Relaxed structures: Pm-3n Mo3Ge(110) on Pm-3m Sr3SnO(110)

1 cell of Mo3Ge(110) on 1 of Sr3SnO(110), with [001] along [001]; the film is strained by +4.0% and +4.0% in the plane and −2.5% along its normal. The learned potential PET-MAD placed the film on the substrate, for up to three pairs of terminations. DFT then relaxed up to 6 Å on each side of the interface, with the rest of the substrate held and the rest of the film rigid, and the same atoms of each slab alone.

The interface (8 Ge, 24 Mo, 4 O, 4 Sn and 12 Sr atoms), relaxed in r2SCAN+rVV10:
52
Lattice="5.1311 0 0 0 7.2564 0 0 0 40.96" pbc="T T F"
Sr 2.563 2.227 6.757
Sr 5.129 7.122 8.098
O 2.562 0.232 8.175
Sn 5.13 3.518 8.294
Sr 2.566 5.327 9.774
Sr 2.565 1.677 10.17
O 2.563 3.621 11.825
Sr 5.13 3.67 11.829
Sn 5.13 7.2 11.809
Sr 2.566 1.814 13.624
Sr 2.566 5.442 13.624
Sr 0.003 0.066 15.433
O 2.571 7.204 15.433
Sn 0.001 3.57 15.467
Sr 2.563 5.32 17.004
Sr 2.573 1.739 17.541
Sn 0.034 7.142 18.811
O 2.558 3.276 19.657
Sr 5.116 3.301 19.708
Sr 2.591 5.895 20.228
Mo 2.488 2.815 21.667
Mo 0.044 0.017 21.762
Mo 0.959 4.896 22.783
Mo 3.573 4.866 22.843
Mo 2.13 0.472 23.169
Mo 4.697 2.123 23.152
Ge 2.167 2.996 24.296
Ge 4.746 6.818 24.309
Mo 4.779 3.951 25.086
Mo 2.22 5.932 25.09
Mo 0.935 1.308 25.945
Mo 3.514 1.297 25.954
Mo 2.224 4.049 26.78
Mo 4.793 5.8 26.783
Ge 4.785 3.119 27.621
Ge 2.222 6.748 27.621
Mo 4.788 0.402 28.466
Mo 2.22 2.208 28.467
Mo 0.94 4.934 29.321
Mo 3.504 4.932 29.32
Mo 2.223 0.415 30.178
Mo 4.789 2.195 30.177
Ge 2.227 3.108 31.004
Ge 4.793 6.761 31.003
Mo 4.791 4.136 31.841
Mo 2.226 5.732 31.846
Mo 0.943 1.305 32.667
Mo 3.51 1.308 32.666
Mo 2.227 3.887 33.53
Mo 4.79 5.98 33.526
Ge 4.789 3.154 34.243
Ge 2.226 6.715 34.242

The strained slab of Pm-3n Mo3Ge(110) alone (8 Ge and 24 Mo atoms), relaxed in r2SCAN+rVV10:
32
Lattice="5.1311 0 0 0 7.2564 0 0 0 25.6" pbc="T T F"
Mo 5.129 0.009 6.586
Mo 2.509 2.568 6.595
Mo 0.965 4.904 7.457
Mo 3.545 4.933 7.452
Mo 2.167 0.494 7.918
Mo 4.736 2.097 7.913
Ge 2.204 3.076 9.059
Ge 4.763 6.77 9.053
Mo 4.789 3.944 9.774
Mo 2.225 5.893 9.775
Mo 0.953 1.303 10.663
Mo 3.519 1.282 10.666
Mo 2.241 4.06 11.513
Mo 4.807 5.782 11.511
Ge 4.799 3.106 12.333
Ge 2.236 6.735 12.332
Mo 4.801 0.39 13.177
Mo 2.234 2.195 13.178
Mo 0.954 4.921 14.032
Mo 3.518 4.92 14.032
Mo 2.237 0.402 14.889
Mo 4.803 2.183 14.888
Ge 2.24 3.095 15.715
Ge 4.807 6.749 15.714
Mo 4.805 4.124 16.552
Mo 2.24 5.719 16.557
Mo 0.956 1.293 17.378
Mo 3.523 1.295 17.377
Mo 2.241 3.875 18.241
Mo 4.803 5.967 18.237
Ge 4.803 3.141 18.955
Ge 2.239 6.702 18.953

The interface (8 Ge, 24 Mo, 4 O, 4 Sn and 12 Sr atoms), relaxed in r2SCAN+rVV10:
52
Lattice="5.1311 0 0 0 7.2564 0 0 0 40.96" pbc="T T F"
Sr 2.563 2.227 6.583
Sr 5.129 7.122 7.923
O 2.562 0.232 8
Sn 5.13 3.518 8.119
Sr 2.566 5.327 9.599
Sr 2.565 1.677 9.996
Sn 5.13 7.2 11.635
O 2.563 3.621 11.65
Sr 5.13 3.67 11.654
Sr 2.566 1.814 13.45
Sr 2.566 5.442 13.45
Sn 0.004 3.535 15.234
Sr 0.006 0.033 15.275
O 2.571 7.214 15.275
Sr 2.581 5.155 16.806
Sr 2.567 1.563 17.402
O 2.541 3.636 18.558
Sr 5.12 3.401 19.017
Sn 0.053 7.101 19.075
Sr 2.432 5.287 20.285
Ge 3.934 1.423 21.137
Mo 1.429 1.067 21.786
Mo 4.765 5.982 21.945
Mo 0.243 3.358 22.759
Mo 2.896 3.316 22.868
Mo 1.567 6.246 23.438
Mo 4.111 0.568 23.555
Ge 1.524 1.536 24.428
Ge 4.117 5.21 24.42
Mo 4.124 2.469 25.235
Mo 1.58 4.32 25.206
Mo 0.309 7.018 26.093
Mo 2.883 7.01 26.107
Mo 1.581 2.503 26.927
Mo 4.144 4.3 26.927
Ge 4.147 1.586 27.774
Ge 1.579 5.215 27.774
Mo 1.581 0.675 28.619
Mo 4.145 6.126 28.62
Mo 0.286 3.394 29.462
Mo 2.871 3.393 29.462
Mo 1.581 6.131 30.309
Mo 4.145 0.695 30.355
Ge 1.581 1.578 31.098
Ge 4.148 5.176 31.105
Mo 1.581 4.181 31.988
Mo 4.146 2.548 32.17
Mo 0.335 6.99 32.724
Mo 2.832 6.989 32.721
Mo 1.583 2.376 33.52
Mo 4.152 4.624 33.618
Ge 1.583 5.189 34.397

The strained slab of Pm-3n Mo3Ge(110) alone (8 Ge and 24 Mo atoms), relaxed in r2SCAN+rVV10:
32
Lattice="5.1311 0 0 0 7.2564 0 0 0 26.88" pbc="T T F"
Ge 4.144 1.438 6.835
Mo 1.587 0.929 7.581
Mo 4.042 6.002 7.629
Mo 0.253 3.277 8.477
Mo 2.929 3.293 8.482
Mo 1.602 6.133 8.998
Mo 4.154 0.492 9.251
Ge 1.601 1.497 10.112
Ge 4.174 5.16 10.084
Mo 1.598 4.299 10.846
Mo 4.166 2.434 10.926
Mo 0.312 6.979 11.762
Mo 2.868 6.979 11.761
Mo 1.593 2.473 12.592
Mo 4.155 4.27 12.591
Ge 4.158 1.557 13.439
Ge 1.591 5.186 13.439
Mo 1.593 0.646 14.283
Mo 4.157 6.097 14.285
Mo 0.297 3.364 15.127
Mo 2.882 3.363 15.127
Mo 4.157 0.665 16.02
Mo 1.593 6.102 15.974
Ge 1.593 1.548 16.762
Ge 4.16 5.146 16.77
Mo 1.592 4.151 17.653
Mo 4.157 2.518 17.835
Mo 0.346 6.96 18.389
Mo 2.844 6.959 18.386
Mo 1.595 2.346 19.185
Mo 4.163 4.595 19.283
Ge 1.595 5.159 20.062

The interface (8 Ge, 24 Mo, 4 O, 4 Sn and 12 Sr atoms), relaxed in r2SCAN+rVV10:
52
Lattice="5.1311 0 0 0 7.2564 0 0 0 40.96" pbc="T T F"
Sr 2.563 2.227 6.627
O 2.562 0.232 8.045
Sr 5.129 7.122 7.968
Sn 5.13 3.518 8.164
Sr 2.566 5.327 9.644
Sr 2.565 1.677 10.04
O 2.563 3.621 11.694
Sr 5.13 3.67 11.698
Sn 5.13 7.2 11.679
Sr 2.566 1.814 13.494
Sr 2.566 5.442 13.494
Sr 0.002 0.006 15.298
Sn 0.002 3.548 15.278
O 2.567 7.223 15.286
Sr 2.568 5.2 16.963
Sr 2.57 1.708 17.314
O 2.571 3.666 18.779
Sn 0.006 7.031 18.801
Sr 0.006 3.264 19.351
Sr 2.574 5.659 20.304
Ge 0.017 7.072 21.87
Ge 2.59 3.196 22.081
Mo 2.588 0.577 22.754
Mo 0.027 2.555 22.76
Mo 1.302 5.156 23.612
Mo 3.875 5.154 23.611
Mo 0.028 0.704 24.391
Mo 2.593 2.342 24.48
Ge 0.025 3.337 25.266
Ge 2.591 6.969 25.252
Mo 2.588 4.261 26.114
Mo 0.024 6.068 26.091
Mo 1.297 1.531 26.967
Mo 3.878 1.527 26.968
Mo 0.025 4.266 27.797
Mo 2.594 6.064 27.798
Ge 2.591 3.351 28.645
Ge 0.028 6.98 28.645
Mo 2.593 0.635 29.489
Mo 0.026 2.44 29.491
Mo 1.318 5.161 30.346
Mo 3.883 5.168 30.346
Mo 0.022 0.605 31.207
Mo 2.586 2.471 31.209
Ge 5.117 3.384 31.93
Ge 2.55 6.948 31.932
Mo 2.562 4.356 33.023
Mo 5.127 5.973 33.017
Mo 3.842 1.513 33.505
Mo 1.277 1.569 33.507
Mo 0.343 3.923 34.346
Mo 2.933 6.404 34.341

The strained slab of Pm-3n Mo3Ge(110) alone (8 Ge and 24 Mo atoms), relaxed in r2SCAN+rVV10:
32
Lattice="5.1311 0 0 0 7.2564 0 0 0 25.6" pbc="T T F"
Ge 2.59 3.226 6.677
Ge 0.024 6.999 6.677
Mo 2.59 0.494 7.322
Mo 0.024 2.474 7.322
Mo 1.308 5.114 8.226
Mo 3.873 5.111 8.227
Mo 0.031 0.71 9.062
Mo 2.597 2.258 9.061
Ge 0.028 3.296 9.867
Ge 2.593 6.928 9.867
Mo 2.589 4.209 10.716
Mo 0.023 6.016 10.716
Mo 1.307 1.486 11.59
Mo 3.872 1.483 11.59
Mo 0.027 4.213 12.408
Mo 2.595 6.011 12.409
Ge 2.593 3.298 13.256
Ge 0.03 6.927 13.255
Mo 2.595 0.582 14.1
Mo 0.028 2.387 14.101
Mo 1.32 5.108 14.957
Mo 3.885 5.114 14.957
Mo 0.023 0.552 15.818
Mo 2.588 2.418 15.82
Ge 5.119 3.331 16.541
Ge 2.552 6.895 16.542
Mo 2.563 4.303 17.634
Mo 5.128 5.92 17.628
Mo 1.278 1.516 18.117
Mo 3.844 1.46 18.116
Mo 0.344 3.87 18.957
Mo 2.935 6.351 18.952
